Relaxed structures from a DFT study of these cases:
- an O vacancy with added Se near the interface of amorphous SiO2 on amorphous InGaZnO4 (model 2)
- an O vacancy near the interface of amorphous SiO2 on amorphous InGaZnO4 (model 2)

They can include metastable forms and reference structures, such as a clean host or a free molecule. Learned potentials proposed many of the starting structures, and made any amorphous part.

A periodic cell (Ga20In20O149SeSi35Zn20), relaxed in r2SCAN:
245
Lattice="11 0 0 0 11 0 0 0 26.7144" pbc="T T T"
In 10.992 9.029 0.045
In 8.423 5.805 0.101
Zn 9.03 1.162 0.247
O 6.998 1.463 0.166
O 3.521 9.034 0.157
O 7.249 3.967 0.545
Zn 10.743 3.511 0.599
O 6.715 6.913 0.735
O 6.798 9.491 0.89
Zn 5.906 0.184 0.986
O 9.746 10.538 0.986
Ga 2.544 10.5 1.109
Zn 2.66 7.546 1.238
O 9.722 7.792 1.256
Zn 2.369 2.512 1.73
O 3.966 6.224 1.661
O 4.231 0.051 1.781
O 9.564 2.415 1.804
O 1.432 9.16 1.812
O 1.046 4.051 1.993
O 9.102 5.323 2.095
O 1.625 0.822 2.168
In 8.49 9.227 2.248
Zn 10.716 6.574 2.339
Zn 10.57 0.702 2.456
In 7.905 3.445 2.583
In 5.728 6.647 2.574
O 3.554 3.304 2.948
O 1.499 6.82 2.936
In 2.846 5.217 3.149
O 6.619 1.995 3.337
O 7.485 7.643 3.425
Ga 4.578 10.264 3.449
O 8.943 10.813 3.532
O 6.771 5.067 3.633
Ga 1.645 8.585 3.636
In 0.04 3.573 3.741
O 3.556 8.751 3.671
O 6.38 10.198 3.739
Ga 8.504 5.987 3.834
Zn 4.841 2.384 4.002
Zn 1.912 0.814 4.283
O 0.153 1.62 4.253
Ga 7.377 0.679 4.42
O 9.159 4.078 4.41
O 4.461 6.245 4.378
O 10.08 6.773 4.388
O 3.866 0.621 4.483
O 0.913 10 4.623
O 1.559 4.601 5.025
Zn 6.935 8.693 5.082
Zn 10.072 0.065 5.161
Ga 5.75 5.153 5.329
Ga 3.758 7.709 5.413
O 1.838 7.785 5.512
O 8.643 1.364 5.646
O 4.594 3.631 5.571
O 5.058 9.014 5.93
In 0.312 6.302 6.008
Ga 2.783 3.573 6.074
O 6.73 6.761 6.063
O 8.361 9.576 6.082
O 6.184 0.97 6.208
O 2.32 1.781 6.252
In 9.051 3.256 6.44
O 7.056 4.249 6.417
In 4.328 0.055 6.489
Ga 1.094 9.474 6.467
O 10.981 10.971 6.936
O 9.591 5.319 7.049
O 4.107 6.623 6.956
Zn 6.154 2.702 7.248
O 2.708 9.874 7.235
Zn 7.856 0.385 7.274
Ga 7.795 5.845 7.296
Ga 0.858 1.504 7.412
Zn 5.645 7.759 7.439
O 10.88 3.058 7.53
O 10.896 8.339 7.49
Ga 9.063 8.841 7.586
O 2.881 4.027 7.848
O 1.27 6.125 7.927
O 8.018 2.237 8.139
Ga 3.085 5.853 8.233
O 8.249 7.406 8.375
O 4.428 0.628 8.565
Zn 0.021 4.68 8.636
Zn 3.32 2.427 8.843
O 8.31 10.114 8.769
O 5.444 3.064 9.01
O 7.154 5.309 9.012
O 5.393 8.736 8.996
O 1.656 1.316 9.071
In 3.539 9.717 9.139
Ga 0.639 7.628 9.185
O 2.518 7.803 9.606
O 4.18 5.765 9.748
O 10.533 6.274 9.809
Ga 8.516 2.55 9.861
Ga 5.67 4.655 9.9
Ga 8.688 6.029 9.869
O 9.955 1.424 10.116
Zn 9.707 10.538 10.061
In 6.953 8.921 10.299
In 5.286 1.374 10.399
O 0.051 9.098 10.399
Ga 0.681 1.929 10.481
O 9.122 4.195 10.453
O 3.666 2.648 10.812
O 0.994 3.74 10.816
O 3.329 10.566 11.005
Ga 3.724 7.092 11.062
O 7.281 2.009 11.175
O 8.024 7.17 11.162
O 5.922 10.604 11.319
O 8.522 9.839 11.532
Ga 2.686 3.9 11.643
O 6 4.757 11.723
In 1.474 10.03 11.717
O 5.351 7.86 11.766
Zn 10.411 4.349 11.893
O 0.873 1.048 12.07
O 3.104 5.66 12.211
In 9.617 8.248 12.297
O 2.782 8.278 12.32
In 7.414 0.312 12.621
Zn 6.965 3.37 12.668
In 6.752 6.435 12.746
In 4.367 9.692 12.691
Zn 1.763 6.971 13.218
Se 10.651 6.188 13.309
O 0.259 9.262 13.312
O 2.598 3.406 13.415
O 6.161 1.897 13.621
O 10.218 3.155 13.661
O 8.043 4.632 13.716
O 8.008 7.793 13.806
O 2.433 10.578 13.817
In 1.001 2 13.894
O 8.866 0.388 13.995
O 5.635 10.492 14.124
In 3.627 4.989 14.247
O 5.362 6.26 14.405
Si 1.157 9.906 14.52
Si 9.134 3.858 14.683
Si 5.579 0.967 14.825
O 2.392 6.428 15.138
O 0.172 0.057 15.16
O 4.104 1.456 15.271
Si 9.534 10.814 15.306
Si 8.185 8.019 15.403
O 8.212 2.817 15.517
O 9.188 9.262 15.588
O 1.644 2.489 15.733
Si 5.363 7.241 15.739
O 4.116 8.274 15.655
O 1.498 8.835 15.673
O 9.924 4.63 15.909
O 6.657 8.152 15.952
Si 2.621 7.75 16.059
O 6.506 0.998 16.163
Si 3.156 2.391 16.166
O 3.941 3.926 16.16
O 8.792 6.852 16.305
O 9.106 0.604 16.643
Si 7.909 1.68 16.611
O 5.123 6.179 16.944
Si 9.421 5.613 17.097
Si 4.673 4.716 17.443
O 2.594 7.544 17.645
O 3.156 1.945 17.702
O 5.918 3.858 17.923
O 8.298 4.904 18.017
O 7.885 2.27 18.112
O 10.538 6.156 18.14
O 0.738 0.766 18.415
Si 7.386 3.717 18.599
O 3.624 4.834 18.64
Si 1.997 1.763 18.805
Si 2.576 7.918 19.215
O 1.368 3.179 19.261
O 9.851 9.762 19.26
O 2.997 9.45 19.5
Si 10.841 0.036 19.568
Si 10.839 6.54 19.696
O 1.11 7.532 19.749
O 2.864 1.083 19.996
O 3.626 7.026 20.042
Si 3.788 5.433 20.148
O 7.35 3.779 20.206
O 9.918 1.125 20.358
O 9.67 7.413 20.426
O 0.12 5.149 20.503
Si 9.271 8.976 20.605
O 0.945 10.489 20.637
Si 2.542 10.604 20.554
Si 1.243 3.983 20.662
O 5.255 5.216 20.714
O 2.65 4.71 21.029
O 7.678 9.043 20.964
Si 6.465 4.418 21.402
Si 9.382 0.579 21.798
O 0.965 2.86 21.791
O 9.803 9.965 21.838
O 7.759 0.536 21.89
O 3.17 10.503 22.009
Si 7.222 10.012 22.218
O 5.81 3.232 22.274
O 7.312 5.448 22.281
O 5.63 9.883 22.314
O 10.03 1.499 22.952
Si 4.387 10.605 23.042
Si 0.451 2.253 23.19
O 4.872 1.087 23.448
O 9.615 4.99 23.399
O 8.792 7.401 23.355
Si 8.249 5.873 23.527
Si 5.286 2.624 23.651
O 7.826 9.732 23.706
O 1.38 1.21 24.034
O 3.932 3.36 24.211
O 0.46 3.471 24.235
O 0.942 5.998 24.279
Si 8.861 8.666 24.369
O 3.868 9.891 24.383
Si 10.773 4.892 24.497
O 6.453 2.839 24.768
O 3.218 7.326 24.819
O 10.304 9.165 24.818
O 7.566 5.636 24.942
Si 2.047 6.363 25.404
O 5.579 8.316 25.447
Si 3.995 8.641 25.384
Si 1.208 1.254 25.662
Si 3.455 3.518 25.744
O 8.158 8.19 25.78
O 2.73 4.947 25.941
O 10.237 4.909 26.048
O 10.789 1.823 26.2
O 2.384 2.342 26.268
O 1.532 10.793 26.266
Si 6.374 2.924 26.39
Si 6.738 8.256 26.54
O 1.291 7.147 26.597
O 4.763 3.183 26.689

A periodic cell (Ga20In20O149SeSi35Zn20, charge +2), relaxed in HSE06:
245
Lattice="11 0 0 0 11 0 0 0 26.7144" pbc="T T T"
O 4.764 3.039 0.004
O 1.377 6.945 0.046
In 0.026 9.098 0.042
O 3.585 9.085 0.11
Zn 8.993 1.113 0.207
O 6.987 1.345 0.182
Zn 10.702 3.41 0.558
O 7.232 3.863 0.558
O 6.761 6.827 0.693
Zn 5.909 0.006 0.938
O 6.91 9.391 0.892
O 9.786 10.553 0.982
Ga 2.576 10.549 1.087
Zn 2.808 7.644 1.251
O 9.935 7.845 1.321
O 9.513 2.381 1.749
Zn 2.343 2.636 1.701
Zn 0.075 6.306 1.656
O 4.258 0.014 1.793
O 4.063 6.312 1.76
O 1.53 9.169 1.788
O 0.952 4.153 1.92
O 9.142 5.36 2.015
O 1.652 0.896 2.102
In 8.635 9.199 2.241
Zn 10.581 0.774 2.417
In 7.985 3.504 2.62
In 5.862 6.681 2.586
O 1.46 6.79 2.987
O 3.41 3.377 3.079
In 2.952 5.365 3.26
O 6.65 2.105 3.374
O 7.559 7.702 3.41
Ga 4.578 10.268 3.477
O 8.973 10.829 3.512
Ga 1.599 8.556 3.612
O 6.896 5.154 3.669
Ga 8.71 6.103 3.742
O 3.523 8.775 3.73
In 0.195 3.668 3.787
O 6.379 10.239 3.763
Zn 4.844 2.449 3.979
Zn 1.953 0.821 4.168
O 0.227 1.695 4.218
Ga 7.414 0.715 4.334
O 9.301 4.155 4.387
O 3.885 0.667 4.458
O 4.546 6.323 4.46
O 0.945 10.021 4.579
O 9.955 6.942 4.743
Zn 10.12 0.151 5.108
O 1.6 4.703 5.104
Zn 6.96 8.724 5.086
Ga 5.872 5.226 5.328
Ga 3.756 7.785 5.449
O 8.649 1.417 5.582
O 4.681 3.717 5.584
O 1.824 7.819 5.577
O 5.06 9.083 5.95
Ga 2.866 3.649 6.053
In 0.304 6.367 6.137
O 8.344 9.627 6.119
O 6.172 1.042 6.237
O 6.72 6.843 6.205
O 2.437 1.857 6.255
In 9.079 3.309 6.373
Ga 1.157 9.529 6.424
In 4.332 0.14 6.471
O 7.136 4.33 6.452
O 0.034 0.017 6.876
O 3.987 6.784 7.069
Zn 7.855 0.434 7.187
Zn 6.167 2.774 7.229
Ga 0.931 1.545 7.313
O 9.616 5.326 7.254
O 2.733 9.976 7.263
O 10.906 3.056 7.424
Ga 7.827 5.902 7.357
Zn 5.571 7.851 7.489
Ga 9.155 8.912 7.549
O 10.973 8.429 7.552
O 2.865 4.129 7.824
O 8.042 2.308 8.075
O 1.143 6.19 8.237
Ga 3.007 5.915 8.294
O 8.424 7.482 8.471
O 4.452 0.739 8.581
Zn 10.991 4.584 8.655
O 8.442 10.217 8.73
Zn 3.354 2.532 8.797
O 1.694 1.42 9.001
O 5.499 3.144 9.039
O 7.041 5.54 9.085
O 5.441 8.872 9.051
Ga 0.758 7.918 9.25
In 3.569 9.876 9.165
O 2.612 7.972 9.665
Ga 8.513 2.716 9.754
Ga 5.596 4.744 9.915
O 4.027 5.753 9.864
Ga 8.572 6.253 9.947
Zn 9.909 10.724 9.924
O 9.961 1.648 10.132
In 7.139 9.146 10.128
O 9.249 4.42 10.223
O 0.404 9.532 10.227
O 10.539 6.795 10.327
In 5.225 1.463 10.432
Ga 0.736 2.066 10.37
O 0.958 3.9 10.712
O 3.652 2.834 10.789
O 7.346 2.21 11.142
Ga 3.63 7.216 11.104
O 3.458 10.798 11.054
O 7.9 7.41 11.255
O 6.09 10.715 11.291
O 8.702 10.069 11.417
Ga 2.671 4.149 11.54
O 5.972 4.859 11.747
O 5.234 7.902 11.815
In 1.556 10.277 11.824
Zn 10.287 4.113 11.902
O 0.863 1.225 11.971
Se 10.642 6.526 12.113
O 2.918 5.901 12.251
O 2.755 8.592 12.385
In 7.606 0.544 12.47
In 4.547 9.76 12.546
Zn 6.866 3.463 12.702
In 6.57 6.559 12.744
In 9.249 8.677 12.803
O 2.53 3.626 13.305
Zn 1.58 7.392 13.255
O 6.199 1.821 13.485
O 0.241 9.151 13.493
O 10.303 3.176 13.609
In 1.195 2.078 13.828
O 8.095 4.48 13.773
O 1.933 0.029 13.999
O 8.048 7.432 14.015
O 8.481 10.461 14.023
O 5.257 10.562 14.234
In 3.367 5.193 14.297
O 5.197 6.32 14.446
Si 5.382 1.083 14.708
Si 9.192 3.741 14.71
Si 0.872 10.076 14.716
O 3.962 1.808 14.991
O 2.062 6.682 15.036
O 10.686 10.97 15.351
O 8.509 2.501 15.521
Si 9.175 10.402 15.494
Si 8.05 7.713 15.632
O 1.579 2.776 15.679
O 3.964 8.326 15.67
O 9.94 4.679 15.826
Si 5.204 7.307 15.779
O 1.46 9.113 15.848
O 6.535 8.177 15.937
O 9.199 8.823 15.854
O 6.213 1.302 16.07
Si 3.085 2.579 16.109
Si 2.459 7.89 16.093
O 3.861 4.1 16.201
Si 7.704 1.577 16.596
O 8.352 6.492 16.596
O 8.45 0.159 16.675
O 4.953 6.317 17.021
Si 9.45 5.455 17.179
Si 4.771 4.778 17.437
O 3.123 1.897 17.544
O 6.207 4.097 17.534
O 2.439 7.48 17.622
O 7.694 2.117 18.101
O 10.565 6.222 18.062
O 8.705 4.492 18.214
O 0.748 0.753 18.378
Si 7.398 3.63 18.548
Si 2.038 1.721 18.73
O 3.979 4.611 18.803
O 1.453 3.143 19.215
Si 2.566 7.852 19.197
O 9.928 9.734 19.232
O 2.996 9.379 19.45
Si 10.887 0.022 19.56
Si 10.848 6.501 19.661
O 2.963 1.017 19.85
O 1.146 7.442 19.813
O 3.689 6.954 19.892
O 7.029 3.751 20.083
Si 3.845 5.397 20.227
O 9.936 1.096 20.331
O 0.075 5.065 20.389
O 9.688 7.384 20.373
Si 2.611 10.576 20.481
Si 1.238 3.95 20.605
Si 9.324 8.952 20.567
O 1.014 10.524 20.618
O 7.738 9.017 20.929
O 2.592 4.749 20.986
O 5.17 5.299 21.09
Si 6.433 4.383 21.444
Si 9.422 0.545 21.777
O 0.983 2.84 21.751
O 9.865 9.938 21.795
O 7.806 0.485 21.895
O 3.276 10.502 21.915
O 7.499 5.325 22.156
Si 7.293 9.954 22.207
O 5.902 3.148 22.32
O 5.705 9.799 22.302
O 10.068 1.478 22.92
Si 4.453 10.527 22.992
Si 0.486 2.229 23.155
O 8.85 7.34 23.311
O 9.729 4.968 23.378
Si 8.337 5.803 23.445
O 4.945 0.985 23.464
Si 5.347 2.521 23.669
O 7.909 9.662 23.688
O 1.402 1.172 24
O 3.982 3.248 24.211
O 0.522 3.43 24.226
Si 8.929 8.582 24.346
O 3.877 9.764 24.279
O 1.025 5.947 24.37
Si 10.844 4.851 24.504
O 6.483 2.74 24.81
O 7.578 5.531 24.813
O 10.366 9.075 24.817
O 3.269 7.253 24.934
Si 4.056 8.605 25.364
Si 2.134 6.254 25.499
O 5.644 8.311 25.454
Si 1.206 1.22 25.62
Si 3.5 3.406 25.733
O 8.228 8.071 25.751
O 2.841 4.849 25.98
O 10.248 4.87 26.039
O 10.779 1.765 26.148
O 1.539 10.766 26.244
O 2.376 2.292 26.253
Si 6.371 2.794 26.422
Si 6.821 8.183 26.519
In 8.334 5.616 26.703

A periodic cell (Ga20In20O149SeSi35Zn20, charge +1, net moment 1 μB), relaxed in HSE06:
245
Lattice="11 0 0 0 11 0 0 0 26.7144" pbc="T T T"
O 4.763 3.056 0
O 1.366 6.97 0.039
In 0.028 9.11 0.049
O 3.571 9.092 0.128
Zn 8.991 1.129 0.217
O 6.984 1.36 0.182
Zn 10.697 3.43 0.566
O 7.228 3.882 0.557
O 6.765 6.846 0.697
O 6.918 9.415 0.893
Zn 5.923 0.033 0.987
O 9.789 10.569 0.982
Ga 2.568 10.567 1.106
Zn 2.789 7.652 1.278
O 9.919 7.857 1.312
O 9.502 2.397 1.739
Zn 2.328 2.649 1.711
Zn 0.062 6.331 1.687
O 4.072 6.32 1.74
O 4.253 0.04 1.799
O 1.507 9.196 1.796
O 0.943 4.17 1.924
O 9.144 5.37 2.006
O 1.649 0.914 2.113
In 8.639 9.222 2.253
Zn 10.58 0.797 2.428
In 7.984 3.519 2.628
In 5.859 6.7 2.588
O 3.439 3.398 3.036
O 1.496 6.821 2.951
In 2.966 5.376 3.254
O 6.646 2.115 3.357
O 7.566 7.719 3.407
Ga 4.573 10.294 3.488
O 8.967 10.862 3.51
Ga 1.593 8.582 3.628
O 6.899 5.172 3.663
Ga 8.711 6.115 3.741
O 3.525 8.798 3.705
O 6.381 10.27 3.738
In 0.193 3.706 3.804
Zn 4.844 2.465 3.971
Zn 1.942 0.864 4.219
O 0.206 1.727 4.2
Ga 7.407 0.744 4.352
O 9.291 4.187 4.392
O 4.555 6.351 4.437
O 3.886 0.689 4.476
O 0.932 10.058 4.585
O 10.027 6.946 4.653
Zn 10.105 0.185 5.117
O 1.628 4.728 5.07
Zn 6.964 8.754 5.074
Ga 5.87 5.251 5.327
Ga 3.758 7.81 5.433
O 4.679 3.74 5.547
O 1.833 7.857 5.541
O 8.651 1.478 5.576
O 5.066 9.113 5.919
Ga 2.871 3.671 6.045
In 0.306 6.408 6.131
O 8.357 9.671 6.077
O 6.181 1.064 6.223
O 2.373 1.896 6.206
O 6.725 6.871 6.177
In 9.078 3.37 6.407
Ga 1.135 9.569 6.432
In 4.35 0.143 6.486
O 7.116 4.365 6.469
O 0.027 0.073 6.88
O 4.022 6.797 7.031
Zn 7.877 0.485 7.189
Zn 6.175 2.795 7.236
O 9.581 5.412 7.244
O 2.733 9.98 7.244
Ga 0.894 1.625 7.322
Ga 7.795 5.953 7.386
O 10.899 3.157 7.466
Zn 5.582 7.886 7.469
O 10.94 8.44 7.495
Ga 9.126 8.945 7.532
O 2.955 4.13 7.809
O 8.047 2.333 8.077
O 1.204 6.19 8.098
Ga 3.046 5.928 8.265
O 8.287 7.59 8.467
O 4.439 0.744 8.577
O 8.426 10.267 8.704
Zn 3.357 2.54 8.814
Zn 10.914 4.743 8.754
O 1.694 1.446 8.982
O 5.531 3.154 9.048
O 5.415 8.907 9.021
O 7.105 5.544 9.121
Ga 0.689 7.851 9.23
In 3.526 9.862 9.162
O 2.572 7.935 9.649
Ga 8.525 2.695 9.771
O 4.077 5.777 9.829
Ga 5.636 4.757 9.922
Zn 9.899 10.701 9.916
Ga 8.656 6.291 9.961
O 10.507 6.639 10.032
O 9.97 1.611 10.111
In 7.135 9.126 10.085
O 0.38 9.497 10.179
O 9.229 4.357 10.279
In 5.265 1.462 10.412
Ga 0.733 2.046 10.374
O 3.679 2.807 10.792
O 0.978 3.863 10.754
O 3.402 10.743 11.046
O 7.343 2.166 11.145
Ga 3.598 7.192 11.089
O 7.899 7.418 11.261
O 6.063 10.695 11.277
O 8.683 10.043 11.4
Ga 2.679 4.094 11.566
O 5.983 4.836 11.762
O 5.207 7.892 11.783
In 1.503 10.204 11.807
Zn 10.3 4.1 11.915
O 0.878 1.182 11.962
O 2.96 5.844 12.246
O 2.727 8.532 12.406
In 7.586 0.491 12.476
Se 10.615 6.398 12.498
In 4.512 9.74 12.528
Zn 6.904 3.44 12.701
In 6.545 6.569 12.717
In 9.255 8.606 12.742
O 2.579 3.567 13.33
Zn 1.599 7.295 13.292
O 0.211 9.234 13.412
O 6.217 1.8 13.502
O 10.308 3.096 13.621
In 1.203 2.038 13.822
O 8.104 4.421 13.821
O 1.958 0.016 14.024
O 7.973 7.457 14.005
O 8.485 10.437 14.026
O 5.277 10.527 14.205
In 3.42 5.149 14.29
O 5.212 6.322 14.456
Si 5.403 1.04 14.708
Si 9.216 3.678 14.725
Si 0.867 10.06 14.683
O 3.983 1.752 15.012
O 2.146 6.614 15.083
O 10.695 10.933 15.374
Si 9.183 10.364 15.488
O 8.532 2.446 15.552
Si 8.048 7.686 15.621
O 1.59 2.721 15.688
O 3.986 8.334 15.704
Si 5.211 7.295 15.797
O 9.208 8.782 15.847
O 1.438 9.031 15.77
O 9.974 4.604 15.851
O 6.547 8.145 16.009
O 6.229 1.238 16.079
Si 3.096 2.534 16.108
Si 2.481 7.866 16.089
O 3.88 4.051 16.201
Si 7.718 1.521 16.61
O 8.376 6.441 16.55
O 8.466 0.104 16.694
O 4.934 6.286 17.023
Si 9.462 5.416 17.167
Si 4.768 4.745 17.434
O 3.136 1.873 17.559
O 6.206 4.072 17.552
O 2.43 7.514 17.636
O 7.693 2.081 18.112
O 10.558 6.202 18.066
O 8.706 4.471 18.217
O 0.753 0.737 18.386
Si 7.406 3.6 18.549
Si 2.04 1.71 18.732
O 3.968 4.587 18.799
O 1.448 3.132 19.213
Si 2.559 7.851 19.209
O 9.927 9.724 19.241
O 3 9.371 19.492
Si 10.886 0.013 19.564
Si 10.842 6.492 19.658
O 1.137 7.436 19.821
O 2.954 1.015 19.869
O 3.679 6.938 19.892
O 7.049 3.728 20.091
Si 3.843 5.38 20.217
O 9.934 1.089 20.331
O 0.077 5.058 20.393
O 9.681 7.375 20.375
Si 2.603 10.576 20.506
Si 1.237 3.94 20.602
Si 9.317 8.944 20.572
O 1.007 10.518 20.633
O 7.731 9.014 20.934
O 2.595 4.731 20.987
O 5.178 5.288 21.068
Si 6.441 4.377 21.437
O 0.978 2.83 21.747
Si 9.418 0.542 21.777
O 9.856 9.933 21.801
O 7.802 0.486 21.89
O 3.264 10.516 21.943
O 7.495 5.33 22.156
Si 7.285 9.957 22.208
O 5.901 3.152 22.323
O 5.697 9.811 22.306
O 10.062 1.476 22.919
Si 4.45 10.539 23.01
Si 0.481 2.23 23.155
O 8.844 7.352 23.309
O 9.732 4.984 23.369
Si 8.335 5.812 23.444
O 4.946 0.998 23.475
Si 5.346 2.535 23.677
O 7.902 9.671 23.689
O 1.397 1.179 24.004
O 3.981 3.265 24.213
O 0.517 3.441 24.212
Si 8.926 8.592 24.348
O 3.88 9.782 24.3
O 1.026 5.958 24.366
Si 10.844 4.862 24.499
O 6.485 2.756 24.812
O 7.581 5.54 24.813
O 10.362 9.086 24.819
O 3.266 7.271 24.934
Si 4.05 8.619 25.385
Si 2.129 6.274 25.502
O 5.638 8.325 25.468
Si 1.205 1.234 25.626
Si 3.497 3.424 25.736
O 8.222 8.082 25.747
O 2.837 4.867 25.978
O 10.243 4.878 26.029
O 10.778 1.784 26.146
O 2.373 2.311 26.249
O 1.542 10.783 26.25
Si 6.37 2.81 26.427
Si 6.821 8.204 26.528
In 8.336 5.633 26.708

A periodic cell (Ga20In20O149SeSi35Zn20), relaxed in HSE06:
245
Lattice="11 0 0 0 11 0 0 0 26.7144" pbc="T T T"
In 10.992 9.042 0.048
O 6.944 1.423 0.128
In 8.359 5.705 0.055
O 3.53 9.051 0.123
Zn 9.001 1.147 0.192
O 7.207 3.92 0.544
Zn 10.709 3.505 0.612
O 6.733 6.88 0.733
Zn 5.871 0.104 0.908
O 6.813 9.446 0.893
O 9.742 10.55 0.959
Ga 2.544 10.526 1.09
Zn 2.684 7.568 1.22
O 9.78 7.85 1.315
O 9.496 2.388 1.733
Zn 2.333 2.573 1.728
O 3.993 6.262 1.699
O 4.231 0.028 1.777
O 1.461 9.18 1.798
O 0.983 4.076 2.021
O 9.07 5.332 2.044
O 1.633 0.855 2.138
In 8.517 9.234 2.242
Zn 10.746 6.544 2.299
Zn 10.557 0.75 2.409
In 7.912 3.437 2.579
In 5.756 6.663 2.583
O 1.523 6.84 2.93
O 3.507 3.345 2.978
In 2.881 5.273 3.189
O 6.617 2.031 3.37
O 7.488 7.652 3.436
Ga 4.573 10.279 3.456
O 8.944 10.816 3.511
O 6.781 5.088 3.639
Ga 1.653 8.604 3.616
O 3.551 8.773 3.702
In 0.107 3.626 3.835
Ga 8.52 5.997 3.781
O 6.369 10.202 3.752
Zn 4.822 2.415 4.005
Zn 1.922 0.828 4.234
O 0.166 1.648 4.21
O 9.167 4.061 4.347
Ga 7.377 0.671 4.384
O 4.472 6.283 4.406
O 10.105 6.719 4.363
O 3.87 0.639 4.479
O 0.934 10.019 4.602
Zn 10.097 0.108 5.127
O 1.579 4.664 5.063
Zn 6.904 8.697 5.103
Ga 5.762 5.173 5.323
Ga 3.744 7.742 5.435
O 1.817 7.81 5.522
O 8.62 1.337 5.617
O 4.597 3.679 5.572
In 0.289 6.378 6.045
O 5.042 9.04 5.956
Ga 2.803 3.634 6.115
O 6.669 6.757 6.133
O 8.339 9.574 6.081
O 6.167 0.99 6.238
O 2.385 1.825 6.254
In 9.002 3.24 6.343
O 7.063 4.252 6.407
Ga 1.119 9.507 6.448
In 4.309 0.108 6.503
O 0.014 10.991 6.903
O 9.571 5.328 6.987
O 3.984 6.704 7.011
Zn 7.844 0.395 7.263
Zn 6.159 2.714 7.257
O 10.886 3.018 7.255
Ga 7.776 5.823 7.303
O 2.712 9.92 7.258
Ga 0.911 1.509 7.376
O 10.91 8.359 7.449
Zn 5.565 7.769 7.479
Ga 9.091 8.88 7.562
O 2.857 4.128 7.87
O 8.056 2.279 8.107
O 1.096 6.112 8.084
Ga 2.988 5.96 8.333
O 8.327 7.404 8.332
Zn 10.923 4.557 8.407
O 4.426 0.663 8.581
O 8.373 10.139 8.762
Zn 3.334 2.543 8.9
O 5.454 3.108 9.008
O 7.162 5.363 9.05
O 5.439 8.782 9.033
O 1.65 1.492 9.063
Ga 0.686 7.819 9.21
In 3.562 9.742 9.155
O 2.584 7.758 9.525
Ga 8.616 2.702 9.786
O 4.185 5.779 9.789
Ga 8.698 6.235 9.809
O 9.499 4.402 9.925
Ga 5.678 4.689 9.925
Zn 9.828 10.616 9.986
O 9.992 1.542 10.139
O 0.436 9.524 10.093
O 10.47 6.864 10.237
In 7.001 8.995 10.327
In 5.333 1.402 10.376
Ga 0.706 2.065 10.513
O 1.19 3.859 10.736
O 3.772 2.688 10.871
O 3.448 10.608 11.017
O 7.392 2.188 11.119
Ga 3.752 7.106 11.101
O 7.948 7.202 11.202
Zn 10.842 5.119 11.277
O 6.077 10.692 11.295
O 8.69 9.825 11.486
Ga 2.801 3.936 11.704
O 6.026 4.794 11.742
In 1.545 10.198 11.74
O 5.352 7.909 11.808
O 0.943 1.201 12.098
O 2.763 8.321 12.243
O 3.135 5.71 12.261
In 9.58 8.165 12.394
In 7.614 0.449 12.464
Zn 6.938 3.408 12.74
In 4.399 9.696 12.683
In 6.718 6.459 12.811
Zn 1.688 7.122 13.233
O 0.293 9.225 13.264
Se 10.653 6.054 13.373
O 2.57 3.492 13.466
O 6.246 1.806 13.557
O 7.976 4.679 13.794
O 2.421 10.564 13.79
In 0.903 2.172 13.933
O 10.069 3.045 13.861
O 8.02 7.779 13.885
O 8.801 0.306 14.017
O 5.542 10.446 14.159
In 3.547 5.089 14.314
O 5.307 6.335 14.445
Si 1.134 9.932 14.497
Si 5.608 0.928 14.784
Si 9.042 3.873 14.77
O 0.136 0.068 15.109
O 2.329 6.535 15.143
O 4.177 1.558 15.221
Si 9.514 10.827 15.329
Si 8.163 8.047 15.485
O 8.04 2.923 15.634
O 1.678 2.471 15.75
O 4.085 8.325 15.738
O 1.472 8.913 15.697
O 9.177 9.281 15.671
Si 5.331 7.296 15.789
O 9.858 4.67 15.965
O 6.628 8.203 15.989
O 6.514 0.925 16.138
Si 3.195 2.412 16.15
Si 2.58 7.824 16.099
O 3.919 3.981 16.178
O 8.728 6.884 16.415
O 9.118 0.692 16.623
Si 7.851 1.687 16.635
O 5.107 6.218 16.978
Si 9.379 5.63 17.169
Si 4.667 4.749 17.459
O 3.199 1.945 17.684
O 2.522 7.567 17.671
O 5.91 3.888 17.923
O 8.305 4.876 18.105
O 7.799 2.221 18.158
O 10.52 6.179 18.179
O 0.771 0.784 18.422
Si 7.357 3.692 18.624
O 3.627 4.859 18.662
Si 2.041 1.775 18.791
Si 2.558 7.934 19.239
O 1.415 3.187 19.262
O 9.895 9.777 19.263
O 2.98 9.464 19.502
Si 10.867 0.063 19.571
Si 10.84 6.546 19.729
O 1.113 7.529 19.804
O 2.908 1.092 19.979
O 3.631 7.055 20.045
O 7.3 3.743 20.226
Si 3.788 5.464 20.163
O 9.921 1.141 20.344
O 0.124 5.142 20.508
O 9.681 7.433 20.451
Si 9.296 8.999 20.599
Si 2.559 10.628 20.55
Si 1.262 3.992 20.657
O 5.251 5.253 20.735
O 0.963 10.545 20.658
O 7.703 9.072 20.946
O 2.65 4.742 21.04
Si 6.445 4.427 21.407
Si 9.396 0.6 21.786
O 0.989 2.868 21.784
O 9.818 9.989 21.832
O 7.778 0.551 21.9
O 3.196 10.508 21.998
Si 7.253 10.024 22.21
O 5.776 3.259 22.286
O 7.324 5.45 22.257
O 5.661 9.899 22.298
O 10.043 1.522 22.935
Si 4.414 10.606 23.023
Si 0.462 2.269 23.177
O 4.872 1.089 23.44
O 9.61 4.99 23.402
O 8.794 7.395 23.353
Si 8.246 5.871 23.507
Si 5.262 2.627 23.648
O 7.845 9.724 23.699
O 1.382 1.227 24.027
O 3.905 3.35 24.205
O 0.464 3.485 24.222
O 0.931 6.005 24.287
Si 8.869 8.653 24.368
O 3.913 9.877 24.359
Si 10.767 4.895 24.495
O 6.423 2.84 24.766
O 3.218 7.329 24.8
O 10.307 9.147 24.827
O 7.533 5.624 24.903
Si 2.048 6.374 25.394
Si 4.01 8.633 25.364
O 5.587 8.284 25.459
Si 1.195 1.273 25.65
Si 3.435 3.525 25.733
O 8.17 8.165 25.776
O 2.741 4.965 25.931
O 10.216 4.904 26.038
O 10.775 1.831 26.175
O 2.352 2.374 26.266
O 1.535 10.817 26.253
Si 6.331 2.887 26.383
Si 6.756 8.219 26.536
O 1.308 7.157 26.593
O 4.73 3.169 26.682
